Relaxed surfaces of SrCu2O4 (P4/mnc)

Miller indices refer to the conventional cell with roughly a = 5.9 Å, c = 5.3 Å. A slab's termination, or an adsorbate's site, needn't be the most stable one. Unless it was free, the lattice is the bulk crystal's, which may come from another functional.

A (100) slab (8 Cu, 16 O and 4 Sr atoms), relaxed in r2SCAN:
28
Lattice="5.2734 0 0 0 6.0919 0 0 0 26.2976" pbc="T T F"
O 1.297 4.13 7.832
O 3.977 4.13 7.832
Cu 2.637 3.103 8.443
Cu 0 3.095 8.525
Sr 0 6.046 8.759
O 1.34 2.085 9.225
O 3.934 2.085 9.225
O 1.317 5.168 10.852
O 3.956 5.168 10.852
Sr 2.637 2.98 11.48
Cu 0 6.033 11.749
Cu 2.637 6.034 11.746
O 1.318 0.854 12.59
O 3.956 0.854 12.59
O 1.319 3.9 13.708
O 3.954 3.9 13.708
Cu 2.637 2.987 14.549
Cu 0 2.988 14.551
Sr 0 6.026 14.818
O 1.32 2.122 15.445
O 3.954 2.122 15.445
O 1.297 5.131 17.073
O 3.977 5.131 17.073
Sr 2.637 3.001 17.539
Cu 2.637 0.049 17.773
Cu 0 0.057 17.855
O 1.34 1.084 18.465
O 3.933 1.084 18.465

A (100) slab with OH added as an adsorbate (8 Cu, 1 H, 17 O and 4 Sr atoms, net moment 1 μB), relaxed in r2SCAN with the first 19 atoms held:
30
Lattice="5.2734 0 0 0 6.0919 0 0 0 26.2976" pbc="T T F"
O 1.297 4.13 6.582
O 3.977 4.13 6.582
Cu 2.637 3.103 7.193
Cu 0 3.095 7.275
Sr 0 6.046 7.509
O 1.34 2.085 7.975
O 3.934 2.085 7.975
O 1.317 5.168 9.602
O 3.956 5.168 9.602
Sr 2.637 2.98 10.23
Cu 0 6.033 10.499
Cu 2.637 6.034 10.496
O 1.318 0.854 11.34
O 3.956 0.854 11.34
O 1.319 3.9 12.458
O 3.954 3.9 12.458
Cu 0 2.988 13.301
Cu 2.637 2.987 13.299
Sr 0 6.026 13.568
O 1.318 2.122 14.2
O 3.955 2.122 14.2
O 1.293 5.127 15.712
O 3.984 5.128 15.71
Sr 2.638 2.936 16.359
Cu 2.639 5.975 16.625
Cu 0.002 6.064 16.582
O 1.338 0.957 17.266
O 3.94 0.958 17.266
O 2.645 4.642 18.114
H 2.65 5.193 18.904

A (100) slab with OH added as an adsorbate (8 Cu, 1 H, 17 O and 4 Sr atoms, net moment 1 μB), relaxed in r2SCAN with the first 19 atoms held:
30
Lattice="5.2734 0 0 0 6.0919 0 0 0 26.2976" pbc="T T F"
O 1.297 4.13 6.582
O 3.977 4.13 6.582
Cu 2.637 3.103 7.193
Cu 0 3.095 7.275
Sr 0 6.046 7.509
O 1.34 2.085 7.975
O 3.934 2.085 7.975
O 1.317 5.168 9.602
O 3.956 5.168 9.602
Sr 2.637 2.98 10.23
Cu 0 6.033 10.499
Cu 2.637 6.034 10.496
O 1.318 0.854 11.34
O 3.956 0.854 11.34
O 1.319 3.9 12.458
O 3.954 3.9 12.458
Cu 0 2.988 13.301
Cu 2.637 2.987 13.299
Sr 0 6.026 13.568
O 1.318 2.125 14.204
O 3.949 2.111 14.194
O 1.578 5.138 15.462
O 4.215 4.932 15.704
Sr 2.565 2.915 16.365
Cu 2.9 5.985 16.358
Cu 0.279 5.783 16.652
O 1.603 0.805 17.197
O 4.214 0.804 17.16
O 0.856 4.254 17.822
H 1.044 4.7 18.657

A (100) slab with OH added as an adsorbate (8 Cu, 1 H, 17 O and 4 Sr atoms, net moment 1 μB), relaxed in r2SCAN with the first 19 atoms held:
30
Lattice="5.2734 0 0 0 6.0919 0 0 0 26.2976" pbc="T T F"
O 1.297 4.13 6.582
O 3.977 4.13 6.582
Cu 2.637 3.103 7.193
Cu 0 3.095 7.275
Sr 0 6.046 7.509
O 1.34 2.085 7.975
O 3.934 2.085 7.975
O 1.317 5.168 9.602
O 3.956 5.168 9.602
Sr 2.637 2.98 10.23
Cu 0 6.033 10.499
Cu 2.637 6.034 10.496
O 1.318 0.854 11.34
O 3.956 0.854 11.34
O 1.319 3.9 12.458
O 3.954 3.9 12.458
Cu 0 2.988 13.301
Cu 2.637 2.987 13.299
Sr 0 6.026 13.568
O 1.32 2.129 14.208
O 3.955 2.132 14.206
O 3.841 5.186 15.677
O 1.223 5.205 15.772
Sr 2.633 3.134 16.222
Cu 2.569 0.115 16.426
Cu 5.14 0.012 16.694
O 1.283 1.24 17.185
O 3.781 1.091 17.331
H 2.669 1.52 18.418
O 1.719 1.874 18.438

A (100) slab (8 Cu, 16 O and 4 Sr atoms), relaxed in HSE06+D4 with the first 19 atoms held:
28
Lattice="5.2734 0 0 0 6.0919 0 0 0 26.2976" pbc="T T F"
O 1.297 4.13 6.582
O 3.977 4.13 6.582
Cu 2.637 3.103 7.193
Cu 0 3.095 7.275
Sr 0 6.046 7.509
O 1.34 2.085 7.975
O 3.934 2.085 7.975
O 1.317 5.168 9.602
O 3.956 5.168 9.602
Sr 2.637 2.98 10.23
Cu 0 6.033 10.499
Cu 2.637 6.034 10.496
O 1.318 0.854 11.34
O 3.956 0.854 11.34
O 1.319 3.9 12.458
O 3.954 3.9 12.458
Cu 0 2.988 13.301
Cu 2.637 2.987 13.299
Sr 0 6.026 13.568
O 1.32 2.126 14.18
O 3.954 2.126 14.18
O 1.297 5.126 15.813
O 3.977 5.126 15.813
Sr 2.637 2.992 16.271
Cu 2.637 0.046 16.488
Cu 0 0.05 16.578
O 1.341 1.081 17.16
O 3.932 1.081 17.16

A (100) slab with OH added as an adsorbate (8 Cu, 1 H, 17 O and 4 Sr atoms, net moment 1 μB), relaxed in HSE06+D4 with the first 19 atoms held:
30
Lattice="5.2734 0 0 0 6.0919 0 0 0 26.2976" pbc="T T F"
O 1.297 4.13 6.582
O 3.977 4.13 6.582
Cu 2.637 3.103 7.193
Cu 0 3.095 7.275
Sr 0 6.046 7.509
O 1.34 2.085 7.975
O 3.934 2.085 7.975
O 1.317 5.168 9.602
O 3.956 5.168 9.602
Sr 2.637 2.98 10.23
Cu 0 6.033 10.499
Cu 2.637 6.034 10.496
O 1.318 0.854 11.34
O 3.956 0.854 11.34
O 1.319 3.9 12.458
O 3.954 3.9 12.458
Cu 0 2.988 13.301
Cu 2.637 2.987 13.299
Sr 0 6.026 13.568
O 1.319 2.132 14.192
O 3.955 2.132 14.192
O 1.291 5.134 15.704
O 3.984 5.134 15.704
Sr 2.638 2.951 16.332
Cu 2.637 6.009 16.561
Cu 0.001 6.075 16.558
O 1.345 0.972 17.219
O 3.931 0.971 17.219
O 2.638 4.702 18.122
H 2.644 5.325 18.857
